Relaxed point defects in Bi3Zn2Ta3O14 (R-3m)

Each is one defect in a periodic cell, named by the atoms that it adds and removes. Nearby atoms may have rearranged, and its site needn't be the most stable one. Unless it was free, the lattice is the bulk crystal's, which may come from another functional.

Ta in place of one O atom (Bi12O55Ta13Zn8, charge +3), loosely relaxed in r2SCAN:
88
Lattice="0 8.6464 5.8194 7.488 -4.3232 5.8194 7.488 4.3232 -5.8194" pbc="T T T"
O 7.438 4.212 -4.22
Ta 6.001 2.966 -3.988
Bi 9.504 5.165 -2.796
O 5.475 2.864 -2.071
O 9.824 3.222 -1.827
O 7.341 7.076 -1.807
O 6.072 5.175 -0.409
O 7.543 2.776 -0.326
O 8.908 5.198 -0.349
Ta 5.629 3.262 -0.15
Ta 11.178 -0.016 0.044
O 2.236 1.37 0.022
O 3.726 3.833 -0.018
Zn 3.67 6.005 -0.009
Ta 7.544 6.495 0.048
Ta 5.559 9.542 0.004
Ta 9.26 9.814 0.028
Ta 9.378 3.292 0.181
O 5.16 1.356 0.252
O 12.488 1.443 0.315
O 7.415 10.323 0.307
O 11.224 3.97 0.441
O 8.832 7.921 0.376
O 9.902 1.444 0.522
O 6.05 7.807 0.561
O 3.611 -0.119 1.809
O 5.775 3.347 1.795
O 11.251 6.459 1.815
O 9.822 10.108 1.814
O 11.58 -0.614 1.928
O 7.493 0.109 1.875
O 1.676 3.456 1.869
O 13.366 3.49 1.942
O 3.581 6.21 1.859
O 9.024 3.597 2.02
O 7.488 6.111 1.972
Bi 5.608 1.175 2.62
Zn 3.839 -1.964 2.768
Zn 7.287 4.224 2.832
Bi 11.235 4.424 2.844
Bi 9.434 7.447 2.781
Bi 7.465 -2.177 2.94
Zn 10.858 -2.187 2.975
Bi 9.215 1.121 2.982
Bi 5.684 7.242 2.957
Bi 13.104 7.601 2.966
Bi 13.233 1.584 3.062
Bi 3.544 4.277 3.068
Bi 8.137 10.27 3.454
O 9.394 -1.059 3.742
O 3.843 9.048 3.746
O 7.404 2.334 3.781
O 1.611 5.285 3.847
O 5.285 -1.119 3.865
O 3.672 1.981 3.924
O 5.878 5.188 3.9
O 13.101 5.46 3.896
O 11.365 2.226 4.005
O 9.52 5.601 3.972
O 7.338 8.135 4.031
O 11.227 8.513 3.953
O 2.217 7.407 5.312
O 8.937 0.91 5.432
O 3.657 4.859 5.394
O 7.439 -1.583 5.477
O 5.024 7.241 5.465
O 5.966 0.882 5.597
Ta 3.781 8.68 5.605
Ta 5.579 -1.098 5.738
O 12.769 7.358 5.713
Zn 0.587 8.726 5.655
Ta 9.334 -1.059 5.807
Zn 4.04 1.794 5.778
Ta 7.422 2.159 5.778
O 8.761 3.609 5.936
Ta 5.494 5.328 5.864
Ta 9.292 5.447 5.92
O 9.622 7.468 5.928
Zn 7.631 8.139 5.898
O 11.193 4.958 6.038
O 5.987 3.472 6.112
O 7.383 6.038 6.134
O 7.559 1.911 7.723
O 5.275 5.521 7.771
O 9.331 5.51 7.875
Zn 7.525 0.083 8.642
Bi 9.327 3.102 8.656
O 7.484 4.356 9.674

Ta in place of one O atom (Bi12O55Ta13Zn8, charge +5), loosely relaxed in r2SCAN:
88
Lattice="0 8.6464 5.8194 7.488 -4.3232 5.8194 7.488 4.3232 -5.8194" pbc="T T T"
O 7.376 4.139 -4.153
Ta 5.634 3.375 -3.975
O 5.491 2.922 -2.127
O 9.746 2.955 -1.859
O 7.289 7.167 -1.743
O 7.519 2.72 -0.433
O 6.096 5.164 -0.392
O 8.872 5.193 -0.403
Ta 11.033 0.082 -0.102
Ta 5.633 3.246 -0.058
Ta 13.081 3.147 -0.016
Ta 1.874 3.233 0.023
O 3.737 3.673 0.041
Ta 5.611 9.684 0.016
Ta 9.331 3.354 0.055
Ta 7.51 6.516 0.084
O 7.49 10.18 0.075
O 2.208 1.25 0.209
O 5.195 1.319 0.296
O 11.197 3.909 0.327
O 12.488 1.36 0.413
O 8.93 7.821 0.372
O 9.741 1.39 0.47
O 6.076 7.888 0.617
O 11.314 6.475 1.725
O 5.861 3.357 1.809
O 9.683 9.922 1.85
O 3.693 -0.164 1.876
O 7.555 0.001 1.879
O 13.389 3.507 1.939
O 11.249 -0.456 1.966
O 1.671 3.183 1.966
O 9.015 3.458 1.96
O 7.515 6.14 2.006
O 3.842 6.405 1.983
Bi 5.566 0.973 2.665
Bi 9.466 7.456 2.705
Zn 3.795 -2.082 2.806
Bi 2.01 1.03 2.837
Bi 9.228 1.147 2.835
Bi 11.17 4.424 2.764
Zn 7.368 4.227 2.869
Bi 5.712 7.307 2.944
Bi 3.753 4.319 3.01
Bi 7.453 -2.191 3.071
Bi 7.956 10.527 3.226
Bi 13.129 1.713 3.257
O 9.352 -1.139 3.843
O 3.714 1.994 3.832
O 1.715 5.238 3.767
O 5.826 5.206 3.805
O 3.801 9.103 3.789
O 5.294 -1.133 3.893
O 7.522 2.352 3.865
O 9.5 5.427 3.929
O 12.925 5.469 3.939
O 11.118 8.793 3.857
O 7.721 8.52 4
O 11.3 2.428 4.127
O 3.744 4.796 5.349
O 2.285 7.329 5.389
O 5.103 7.271 5.408
O 7.424 -1.712 5.498
O 5.976 0.847 5.593
Ta 3.806 8.674 5.624
O 8.855 0.779 5.737
Zn 4.034 1.755 5.692
O 12.62 7.386 5.722
Zn 0.588 8.653 5.716
Ta 7.431 2.094 5.779
Ta 1.868 5.392 5.755
Ta 5.574 5.361 5.85
O 9.719 7.335 5.791
Ta 9.335 5.355 5.884
O 7.452 6.007 5.915
Zn 7.729 8.132 5.866
Zn 11.004 2.525 5.991
O 8.984 3.428 6.072
O 11.235 4.874 6.142
O 6.117 3.52 6.158
O 5.278 5.583 7.706
O 7.429 1.945 7.843
O 9.233 5.494 7.851
Zn 7.623 0.042 8.598
Bi 9.258 3.13 8.722
Bi 5.65 3.196 8.668
Zn 10.748 6.435 8.75
O 7.51 4.263 9.725

Ta in place of one O atom (Bi12O55Ta13Zn8, charge +7), loosely relaxed in r2SCAN:
88
Lattice="0 8.6464 5.8194 7.488 -4.3232 5.8194 7.488 4.3232 -5.8194" pbc="T T T"
O 7.615 4.306 -4.061
Bi 7.939 2.395 -3.045
O 7.636 6.856 -2.103
O 9.741 3.12 -1.891
O 6.176 5.069 -0.981
O 5.195 1.788 -0.409
O 9.013 5.219 -0.28
Ta 7.53 6.423 -0.275
O 7.516 2.894 -0.128
O 3.867 4.067 -0.121
Zn 7.346 12.544 -0.108
Ta 9.403 3.214 0.02
Ta 9.312 9.571 0.027
Ta 5.659 9.718 0.005
Ta 11.379 -0.007 0.116
Zn 10.942 6.101 0.07
O 2.307 1.447 0.293
O 12.623 1.465 0.287
Ta 5.721 3.594 0.261
O 6.13 7.75 0.335
O 9.872 1.349 0.389
O 11.245 4.013 0.446
O 8.837 7.747 0.464
O 7.49 10.23 0.597
O 6.784 5.315 1.363
O 3.763 6.286 1.687
O 3.864 -0.143 1.84
O 1.959 3.417 1.903
O 11.16 6.671 1.887
O 11.424 -0.377 2
O 7.509 0.037 2.002
O 5.361 3.168 2.035
O 9.241 3.411 2.018
O 13.322 3.496 1.982
O 9.694 9.904 2.024
Bi 5.647 6.833 2.367
O 5.421 9.934 2.353
Bi 1.896 1.3 2.734
Bi 13.107 1.28 2.729
Bi 11.247 4.339 2.841
Bi 9.257 1.269 2.866
Zn 3.843 -2.139 2.963
Bi 7.595 -2.132 3.049
Bi 5.571 0.976 3.024
Zn 7.613 4.289 3.004
Bi 9.582 7.731 2.988
Bi 3.646 4.214 3.227
O 11.314 2.271 3.787
O 7.505 2.467 3.802
O 9.569 -1.291 3.851
O 5.278 -1.154 3.944
O 5.949 5.227 3.903
O 9.078 5.382 3.87
O 11.321 8.771 3.893
O 3.607 8.891 3.897
O 3.656 2.142 4.028
O 1.501 5.18 3.99
O 13.42 5.262 4.028
Ta 5.6 9.19 4.089
O 7.434 8.774 4.227
O 9.004 0.982 5.43
O 5.151 7.588 5.356
O 6.016 0.959 5.454
O 7.535 -1.383 5.563
Zn 10.961 1.867 5.615
O 3.733 5.092 5.551
O 1.983 7.313 5.641
O 9.813 7.409 5.607
Ta 9.449 -0.897 5.728
O 12.867 7.364 5.667
Ta 5.659 -0.96 5.822
Ta 7.418 2.285 5.761
O 11.249 5.053 5.765
Ta 9.352 5.444 5.766
Ta 5.665 5.631 5.818
Ta 3.322 8.545 5.847
Zn 8.014 8.325 6.023
O 8.941 3.555 6.104
O 6.164 3.714 6.139
O 7.492 6.235 6.092
O 7.538 1.881 7.674
O 5.367 5.596 7.749
O 9.364 5.491 7.798
Bi 9.235 3.223 8.524
Bi 5.584 3.447 8.532
Zn 10.927 6.482 8.52
Zn 7.443 0.129 8.683
O 7.529 4.258 9.655

Ta in place of one O atom (Bi12O55Ta13Zn8, charge -1), loosely relaxed in r2SCAN:
88
Lattice="0 8.6464 5.8194 7.488 -4.3232 5.8194 7.488 4.3232 -5.8194" pbc="T T T"
Ta 8.071 6.109 -3.898
Bi 7.639 3.323 -3.535
Bi 5.289 4.976 -2.743
O 7.779 6.755 -1.996
O 5.068 2.913 -1.796
O 10.019 2.729 -1.642
O 6.218 4.982 -0.486
O 7.516 2.476 -0.257
O 8.937 4.954 -0.259
Zn 7.243 0.318 -0.072
Ta 7.513 6.459 -0.066
O 12.632 1.245 0.007
Ta 5.683 3.172 -0.021
O 6.043 7.708 0.025
Ta 9.317 9.735 0.015
O 7.456 10.11 -0.034
Ta 3.652 0.008 0.117
Ta 9.337 3.064 0.053
Ta 13.1 3.207 0.115
O 8.96 7.773 0.268
O 5.177 1.271 0.409
O 3.812 3.822 0.374
O 2.354 1.412 0.534
O 9.83 1.189 0.575
O 11.288 3.553 0.633
O 11.452 -0.655 1.728
O 5.254 9.636 1.744
O 7.361 0.164 1.81
O 7.435 6.192 1.819
O 3.54 6.766 1.842
O 3.809 -0.595 1.9
O 13.738 2.8 1.944
O 5.942 3.336 1.927
O 1.649 3.554 1.889
O 11.129 6.638 1.867
O 9.566 9.795 1.913
O 9.018 3.269 2.039
Bi 3.649 4.466 2.725
Bi 5.734 1.24 2.817
Zn 7.434 4.428 2.831
Zn 3.736 10.631 2.802
Zn 11.21 10.572 2.815
Bi 10.971 4.401 2.928
Bi 12.981 7.538 2.912
Bi 9.225 7.727 2.88
Bi 5.559 7.799 2.948
Bi 9.217 1.24 2.987
Zn 0.092 4.509 3.03
Bi 1.872 7.679 3.051
Bi 2.739 0.772 3.576
O 13.28 5.127 3.671
O 9.672 -1.284 3.826
O 9.03 5.256 3.82
O 11.176 8.731 3.778
O 7.376 2.204 3.921
O 5.923 5.195 3.924
O 1.844 5.263 3.851
O 7.364 8.568 3.943
O 3.766 8.909 3.947
O 5.776 -1.089 4.01
O 10.877 2.427 3.985
O 3.842 2.725 4.012
O 11.159 4.836 5.337
O 12.703 7.236 5.289
O 9.745 7.29 5.421
O 8.912 0.831 5.456
O 2.276 7.316 5.526
O 5.135 7.324 5.458
Ta 9.507 -0.967 5.639
O 3.766 4.892 5.688
Ta 13.076 5.296 5.659
Ta 5.601 5.493 5.738
Zn 14.385 8.684 5.728
O 7.667 -1.795 5.774
Zn 10.852 2.674 5.829
Ta 9.273 5.451 5.78
Ta 11.174 8.588 5.78
Zn 3.779 2.809 5.885
O 8.851 3.501 5.931
O 6.1 0.741 5.992
Ta 7.412 2.18 5.96
O 6.012 3.481 6.163
O 7.464 5.98 6.19
O 9.657 5.372 7.678
O 7.675 1.99 7.844
O 5.438 5.568 7.825
Bi 7.314 6.468 8.65
O 7.329 4.478 9.683

Ta in place of one O atom (Bi12O55Ta13Zn8, charge -3), loosely relaxed in r2SCAN:
88
Lattice="0 8.6464 5.8194 7.488 -4.3232 5.8194 7.488 4.3232 -5.8194" pbc="T T T"
Ta 7.183 6.091 -4.016
Bi 7.403 3.192 -3.321
Bi 9.561 5.058 -2.846
O 7.477 6.688 -2.05
O 10.072 2.58 -1.551
O 4.944 2.653 -1.61
O 6.1 4.949 -0.434
O 8.818 4.934 -0.322
O 7.49 2.472 -0.14
Ta 7.523 6.428 -0.108
Zn 7.643 12.588 -0.052
Ta 5.63 3.113 0.042
Ta 9.35 3.104 0.031
Ta 1.945 3.317 -0.001
Ta 11.332 0.01 0.089
Zn 7.321 0.299 0.059
O 2.503 1.417 0.087
O 8.973 7.733 0.067
O 6.077 7.769 0.076
O 7.511 10.187 0.057
O 12.694 1.374 0.398
O 3.744 3.756 0.541
O 11.22 3.835 0.49
O 5.236 1.178 0.574
O 9.919 1.248 0.707
O 3.554 -0.663 1.749
O 11.371 -0.772 1.776
O 1.238 3.335 1.757
O 13.556 3.531 1.812
O 7.44 6.176 1.792
O 3.799 6.65 1.831
O 5.311 9.658 1.825
O 9.703 9.689 1.814
O 7.526 0.069 1.936
O 11.223 6.739 1.881
O 5.847 3.339 2.013
O 9.127 3.357 2.033
Bi 11.009 4.461 2.845
Zn 3.733 10.539 2.849
Bi 3.99 4.408 2.924
Zn 7.502 4.402 2.862
Bi 5.706 7.699 2.915
Bi 7.528 -2.163 2.998
Bi 9.238 1.178 2.972
Bi 1.956 7.519 2.964
Bi 13.074 7.543 3
Bi 9.355 7.834 3.043
Bi 5.669 1.23 3.052
Bi 12.453 0.761 3.308
O 7.462 2.397 3.836
O 1.697 5.233 3.759
O 13.252 5.303 3.773
O 3.788 8.707 3.816
O 5.467 -1.231 3.858
O 9.335 -1.19 3.862
O 5.894 5.249 3.855
O 9.07 5.286 3.881
O 11.243 8.793 3.907
O 11.079 2.606 3.999
O 4.108 2.517 4.064
O 7.479 8.592 4.052
O 6.115 0.84 5.429
O 3.79 4.878 5.425
O 2.25 7.288 5.351
O 12.778 7.315 5.398
O 8.967 0.886 5.51
O 11.2 4.911 5.489
O 5.236 7.322 5.453
O 9.808 7.366 5.453
O 7.435 -1.829 5.617
Ta 1.884 5.347 5.74
Ta 5.503 -0.971 5.759
Ta 13.126 5.35 5.752
Ta 5.663 5.474 5.831
Ta 9.352 5.539 5.807
Ta 3.762 8.635 5.826
Ta 7.531 2.229 5.865
Zn 3.826 2.712 5.878
Zn 11.034 2.737 5.855
O 8.961 3.527 6.029
O 6.093 3.525 6.055
O 7.498 5.991 6.153
O 7.475 1.959 7.741
O 5.33 5.478 7.724
O 9.564 5.494 7.765
Zn 3.795 6.331 8.676
Zn 7.478 0.204 8.766
O 7.551 4.326 9.728

Ta in place of one O atom (Bi12O55Ta13Zn8, charge +2, atomic moments summing to 0.8 μB), loosely relaxed in r2SCAN:
88
Lattice="0 8.6464 5.8194 7.488 -4.3232 5.8194 7.488 4.3232 -5.8194" pbc="T T T"
Ta 7.869 6.189 -4.009
Bi 7.493 2.125 -2.793
Bi 5.332 4.997 -2.752
Bi 10.038 4.936 -2.411
O 7.643 6.723 -2.055
O 5.311 2.864 -1.895
O 9.777 2.78 -1.745
O 6.103 5.025 -0.477
O 7.497 2.578 -0.282
O 8.895 4.992 -0.327
O 12.396 1.348 -0.219
Ta 13.041 3.208 -0.059
Ta 7.462 6.442 -0.088
Zn 7.88 0.054 0.04
Ta 5.651 3.172 0.035
Ta 9.309 9.769 -0.001
O 7.445 10.418 -0.01
Ta 3.632 0.022 0.078
Ta 9.342 3.139 0.132
O 5.944 7.684 0.118
Zn 7.398 12.675 0.109
O 8.768 7.891 0.199
O 3.79 3.84 0.32
O 9.718 1.203 0.487
O 5.043 1.342 0.489
O 2.27 1.41 0.49
O 11.231 3.658 0.525
O 11.456 -0.583 1.718
O 3.67 -0.719 1.81
O 13.546 2.689 1.799
O 7.479 6.082 1.791
O 11.051 6.524 1.822
O 7.437 0.084 1.896
O 5.943 3.4 1.93
O 1.522 3.462 1.869
O 3.733 6.786 1.886
O 5.655 9.714 1.863
O 9.316 9.909 1.931
O 9.082 3.31 2.071
Bi 5.714 1.174 2.835
Bi 3.843 4.417 2.792
Bi 9.28 7.438 2.797
Zn 11.136 10.516 2.828
Zn 3.757 10.692 2.833
Bi 11.092 4.344 2.918
Zn 7.459 4.38 2.926
Bi 9.216 1.219 3.048
Bi 1.877 7.605 3.002
Bi 13.025 7.645 2.955
Bi 5.525 7.753 3.005
Zn 0.209 4.542 3.066
O 11.076 8.672 3.685
O 9.72 -1.248 3.825
O 5.664 -1.06 3.843
O 13.423 5.031 3.77
O 1.908 5.302 3.835
O 9.181 5.314 3.793
O 7.382 2.279 3.882
O 3.822 8.93 3.904
O 11.074 2.321 4
O 3.868 2.652 4
O 5.824 5.166 3.959
O 7.418 8.837 4.008
O 12.534 7.175 5.263
O 8.853 0.821 5.434
O 11.209 4.829 5.449
O 2.195 7.391 5.392
O 9.561 7.365 5.446
O 5.104 7.313 5.458
O 7.559 -1.704 5.626
Ta 9.49 -0.969 5.639
Ta 13.127 5.331 5.65
Ta 11.158 8.571 5.729
O 6.005 0.775 5.833
Zn 11.382 2.626 5.837
Ta 9.308 5.41 5.837
Ta 5.59 5.503 5.822
Ta 7.386 2.164 5.934
Zn 3.945 2.695 5.862
O 8.767 3.56 5.928
O 3.715 4.912 5.866
O 5.957 3.471 6.18
O 7.45 5.968 6.22
O 9.723 5.466 7.684
O 7.657 1.946 7.804
O 5.453 5.513 7.896
Bi 7.353 6.437 8.735
O 7.345 4.336 9.75

Ta in place of one O atom (Bi12O55Ta13Zn8, charge +4, atomic moments summing to 0.8 μB), loosely relaxed in r2SCAN:
88
Lattice="0 8.6464 5.8194 7.488 -4.3232 5.8194 7.488 4.3232 -5.8194" pbc="T T T"
O 7.475 4.168 -4.17
Ta 5.906 3.058 -4.052
Bi 9.521 5.172 -2.809
O 5.545 2.881 -2.114
O 9.789 3.191 -1.842
O 7.338 7.087 -1.804
O 6.068 5.179 -0.417
O 8.905 5.199 -0.367
O 7.535 2.775 -0.313
Ta 5.621 3.264 -0.128
O 3.727 3.838 -0.053
Ta 11.114 0.01 0.007
Zn 3.706 6.037 0.015
Ta 7.537 6.491 0.04
Ta 5.567 9.546 0.003
Ta 9.26 9.809 0.028
O 2.246 1.361 0.054
O 5.16 1.363 0.241
Ta 9.367 3.32 0.18
O 12.472 1.432 0.336
O 7.41 10.323 0.316
O 9.839 1.436 0.436
O 11.22 3.952 0.431
O 8.84 7.907 0.358
O 6.048 7.81 0.575
O 3.63 -0.147 1.816
O 5.762 3.362 1.792
O 11.279 6.447 1.807
O 11.516 -0.599 1.919
O 7.496 0.071 1.899
O 1.688 3.468 1.87
O 13.372 3.494 1.938
O 3.689 6.238 1.894
O 9.747 10.024 1.883
O 9.028 3.581 2.026
O 7.489 6.109 1.971
Bi 5.605 1.14 2.638
Bi 9.46 7.424 2.716
Zn 3.82 -1.991 2.776
Zn 7.286 4.215 2.836
Bi 11.231 4.401 2.837
Bi 7.47 -2.175 2.96
Bi 9.208 1.108 3.006
Bi 5.712 7.246 2.968
Bi 13.114 7.593 2.995
Bi 13.229 1.598 3.074
Bi 3.565 4.287 3.089
Bi 8.025 10.37 3.402
O 9.378 -1.079 3.747
O 3.825 9.048 3.747
O 7.4 2.324 3.782
O 5.28 -1.111 3.867
O 3.698 1.972 3.92
O 5.863 5.194 3.89
O 1.606 5.282 3.86
O 13.109 5.436 3.908
O 11.165 8.567 3.927
O 11.367 2.238 4.02
O 9.524 5.584 3.955
O 7.464 8.276 4.019
O 8.932 0.901 5.431
O 3.66 4.889 5.418
O 2.237 7.394 5.357
O 7.441 -1.61 5.484
O 5.073 7.261 5.451
O 5.977 0.867 5.601
Ta 3.799 8.677 5.608
Ta 5.579 -1.117 5.744
O 12.73 7.378 5.669
Zn 0.61 8.723 5.693
Ta 9.334 -1.066 5.817
Zn 4.08 1.793 5.768
Ta 7.422 2.153 5.784
O 8.777 3.589 5.93
Ta 5.51 5.334 5.876
Ta 9.297 5.428 5.893
O 9.62 7.439 5.932
Zn 7.639 8.14 5.907
O 11.2 4.962 6.04
O 5.99 3.474 6.104
O 7.391 6.038 6.102
O 7.542 1.936 7.74
O 5.266 5.517 7.774
O 9.307 5.477 7.868
Zn 7.53 0.09 8.639
Bi 9.327 3.129 8.673
Zn 10.824 6.441 8.773
O 7.513 4.318 9.701

Ta in place of one O atom (Bi12O55Ta13Zn8, charge +6, atomic moments summing to 0.7 μB), loosely relaxed in r2SCAN:
88
Lattice="0 8.6464 5.8194 7.488 -4.3232 5.8194 7.488 4.3232 -5.8194" pbc="T T T"
O 7.594 4.325 -4.069
Bi 7.928 2.416 -3.063
O 7.584 6.825 -2.101
O 9.711 3.097 -1.884
O 6.204 4.967 -0.994
O 9.022 5.21 -0.287
Ta 7.51 6.387 -0.261
O 5.132 1.603 -0.164
O 7.518 2.828 -0.097
O 3.859 4.022 -0.125
Zn 7.379 12.536 -0.11
Ta 3.445 -0.024 0.031
Ta 9.395 3.204 0.039
Ta 9.333 9.59 0.005
Ta 5.66 9.718 -0.002
Ta 11.382 -0.021 0.118
Zn 10.93 6.107 0.061
Ta 5.696 3.471 0.242
O 2.274 1.451 0.298
O 12.611 1.463 0.291
O 6.136 7.762 0.3
O 9.884 1.348 0.403
O 11.239 4.009 0.443
O 8.822 7.753 0.438
O 7.52 10.306 0.5
O 6.79 5.304 1.346
O 3.757 6.332 1.711
O 3.818 -0.09 1.895
O 1.933 3.425 1.915
O 11.171 6.664 1.88
O 11.432 -0.413 1.999
O 7.51 0.051 1.995
O 9.235 3.408 2.024
O 13.31 3.5 1.984
O 9.693 9.875 2.007
O 5.395 3.177 2.052
O 5.451 9.896 2.186
Bi 5.661 6.86 2.391
Bi 1.89 1.298 2.723
Bi 13.113 1.265 2.757
Bi 9.248 1.272 2.885
Bi 11.276 4.346 2.863
Zn 3.816 -2.146 2.98
Bi 7.565 -2.121 3.024
Bi 5.563 0.992 3.026
Zn 7.585 4.28 2.986
Bi 9.577 7.737 2.961
Bi 3.648 4.236 3.22
O 9.509 -1.249 3.842
O 11.328 2.275 3.817
O 7.515 2.468 3.822
O 5.264 -1.153 3.945
O 5.949 5.238 3.911
O 9.039 5.376 3.877
O 11.299 8.773 3.896
O 3.664 9.053 3.884
O 3.657 2.156 4.019
O 1.52 5.16 3.969
O 13.402 5.274 3.995
Ta 5.672 9.335 3.988
O 7.456 8.742 4.197
O 5.144 7.563 5.397
O 6.022 0.958 5.472
O 9.016 0.985 5.457
O 3.747 5.015 5.528
O 7.514 -1.389 5.572
Zn 10.976 1.842 5.641
O 2.154 7.313 5.598
O 9.802 7.409 5.62
O 12.865 7.372 5.628
Ta 9.421 -0.91 5.737
O 11.246 5.066 5.709
Ta 5.641 -0.963 5.824
Ta 7.419 2.294 5.786
Ta 9.345 5.446 5.754
Ta 5.646 5.671 5.816
Zn 7.994 8.335 6.01
O 8.961 3.552 6.119
O 7.488 6.231 6.115
O 6.183 3.721 6.158
O 7.552 1.898 7.7
O 5.335 5.604 7.748
O 9.353 5.489 7.799
Bi 9.266 3.255 8.542
Bi 5.585 3.441 8.538
Zn 10.884 6.496 8.555
Zn 7.442 0.12 8.699
O 7.534 4.272 9.664

Ta in place of one O atom (Bi12O55Ta13Zn8, charge -2, atomic moments summing to 0.8 μB), loosely relaxed in r2SCAN:
88
Lattice="0 8.6464 5.8194 7.488 -4.3232 5.8194 7.488 4.3232 -5.8194" pbc="T T T"
Ta 7.015 6.125 -3.872
Bi 7.332 3.273 -3.527
Bi 9.593 5.004 -2.782
O 7.335 6.753 -2.004
O 9.957 2.783 -1.716
O 4.961 2.698 -1.644
O 8.792 4.97 -0.465
O 6.057 4.964 -0.357
O 7.472 2.499 -0.204
Zn 0.575 0.081 -0.055
Ta 7.503 6.446 -0.052
Zn 7.402 0.343 -0.02
Ta 5.628 3.105 0.043
Ta 9.324 3.141 -0.013
Ta 5.647 9.705 -0.026
O 7.515 10.099 0.047
Ta 11.327 0.009 0.131
O 2.395 1.32 0.122
Ta 1.893 3.288 0.062
O 8.959 7.721 0.082
O 6.059 7.763 0.239
O 11.202 3.852 0.382
O 5.231 1.169 0.528
O 9.862 1.274 0.541
O 12.65 1.381 0.506
O 3.711 3.628 0.578
O 3.561 -0.653 1.744
O 1.191 3.242 1.844
O 7.488 6.104 1.805
O 3.81 6.614 1.849
O 9.729 9.678 1.805
O 11.229 -0.692 1.858
O 7.569 0.14 1.854
O 13.37 3.541 1.869
O 11.355 6.766 1.905
O 5.322 9.719 1.875
O 5.874 3.282 2.016
O 9.117 3.335 1.968
Bi 11.253 4.444 2.739
Bi 5.702 7.716 2.846
Zn 3.731 10.538 2.84
Bi 9.214 1.226 2.887
Bi 3.99 4.364 2.944
Zn 7.542 4.359 2.869
Bi 5.701 1.229 3.033
Bi 1.953 7.486 2.963
Bi 9.386 7.828 3.039
Bi 13.088 7.655 3.053
Bi 12.304 0.771 3.472
O 1.705 5.225 3.745
O 5.37 -1.302 3.843
O 5.908 5.204 3.834
O 13.204 5.263 3.824
O 3.783 8.706 3.804
O 9.23 -1.187 3.947
O 7.505 2.355 3.852
O 9.092 5.238 3.877
O 11.246 8.869 3.943
O 11.141 2.663 3.999
O 7.515 8.581 3.988
O 4.114 2.441 4.062
O 2.252 7.275 5.343
O 6.166 0.778 5.408
O 3.797 4.836 5.382
O 5.222 7.285 5.449
O 9.831 7.349 5.424
O 12.712 7.297 5.473
O 8.993 0.858 5.625
O 11.211 4.872 5.589
Ta 5.496 -1.011 5.685
Ta 1.891 5.33 5.738
Ta 9.381 5.509 5.729
O 7.373 -1.864 5.758
Ta 5.681 5.443 5.788
Ta 3.8 8.614 5.81
Ta 7.556 2.196 5.905
Zn 3.994 2.713 5.893
Zn 11.055 2.752 5.87
O 6.102 3.483 5.999
O 8.966 3.502 6.078
O 7.506 5.964 6.132
O 5.321 5.38 7.689
O 7.413 1.94 7.777
O 9.535 5.557 7.763
Bi 7.641 6.45 8.644
Zn 3.799 6.326 8.661
Zn 7.447 0.191 8.81
O 7.643 4.452 9.713

Ta in place of one Zn atom (Bi12O56Ta13Zn7, charge +3), loosely relaxed in r2SCAN:
88
Lattice="0 8.6464 5.8194 7.488 -4.3232 5.8194 7.488 4.3232 -5.8194" pbc="T T T"
O 7.494 4.213 -3.952
Zn 3.75 2.177 -2.906
Bi 9.39 5.293 -2.902
Bi 5.649 5.352 -2.853
Bi 7.527 2.189 -2.777
O 5.345 3.136 -1.983
O 9.571 3.135 -2.024
O 7.442 6.821 -2.008
O 7.479 2.771 -0.481
O 5.984 5.229 -0.462
O 8.948 5.218 -0.469
Ta 7.502 6.53 -0.109
Ta 1.86 3.237 0.012
Ta 5.599 3.236 -0.039
Ta 9.37 3.244 -0.031
Ta 13.105 3.257 0.013
Zn 3.902 6.062 0.005
Zn 11.155 6.078 -0.009
Ta 5.624 9.759 0.01
Zn 7.49 12.566 -0.022
O 12.602 1.403 0.157
O 11.207 3.918 0.198
O 7.484 10.375 0.209
O 2.372 1.402 0.265
O 9.841 1.42 0.28
O 8.86 7.875 0.332
O 5.122 1.421 0.372
O 3.763 3.921 0.358
O 6.093 7.861 0.393
O 6.07 3.56 1.826
O 8.924 3.561 1.817
O 7.474 6.014 1.819
O 11.175 -0.203 1.935
O 7.481 -0.112 1.9
O 13.221 3.439 1.935
O 1.685 3.516 1.945
O 3.728 6.439 1.876
O 11.25 6.407 1.877
O 5.32 9.808 1.949
O 3.779 -0.212 1.988
O 9.571 9.814 1.985
Bi 5.531 7.739 2.8
Zn 3.746 -2.154 2.915
Bi 5.525 0.919 2.879
Bi 3.519 4.316 2.923
Ta 7.5 4.387 2.911
Bi 9.437 7.726 2.891
Bi 9.471 0.89 2.96
Bi 11.429 4.333 3.031
O 5.415 -1.132 3.827
O 11.168 8.859 3.828
O 9.688 -1.116 3.89
O 3.704 2.064 3.919
O 11.272 2.053 3.938
O 13.309 5.184 3.882
O 1.712 5.265 3.882
O 7.502 8.597 3.942
O 3.837 8.864 3.878
O 7.498 2.73 3.986
O 6.08 5.195 4.017
O 8.926 5.19 3.995
O 8.907 0.874 5.425
O 11.216 4.943 5.424
O 6.043 0.883 5.468
O 3.763 4.945 5.535
O 9.744 7.357 5.512
O 7.488 -1.549 5.567
O 5.214 7.341 5.619
O 12.671 7.342 5.599
O 2.292 7.358 5.663
Ta 7.481 2.142 5.841
Ta 1.88 5.431 5.834
Zn 7.536 8.214 5.819
Ta 3.748 8.648 5.788
Ta 11.235 8.661 5.798
Ta 5.603 5.423 5.88
Ta 9.388 5.432 5.914
O 6.081 3.54 6.306
O 8.873 3.557 6.306
O 7.497 6.08 6.288
O 7.51 1.858 7.791
O 9.659 5.561 7.817
O 5.407 5.54 7.861
Bi 9.289 3.244 8.586
Bi 5.625 3.273 8.601
Zn 7.486 0.016 8.729
Bi 7.401 6.453 8.723
O 7.475 4.223 9.735
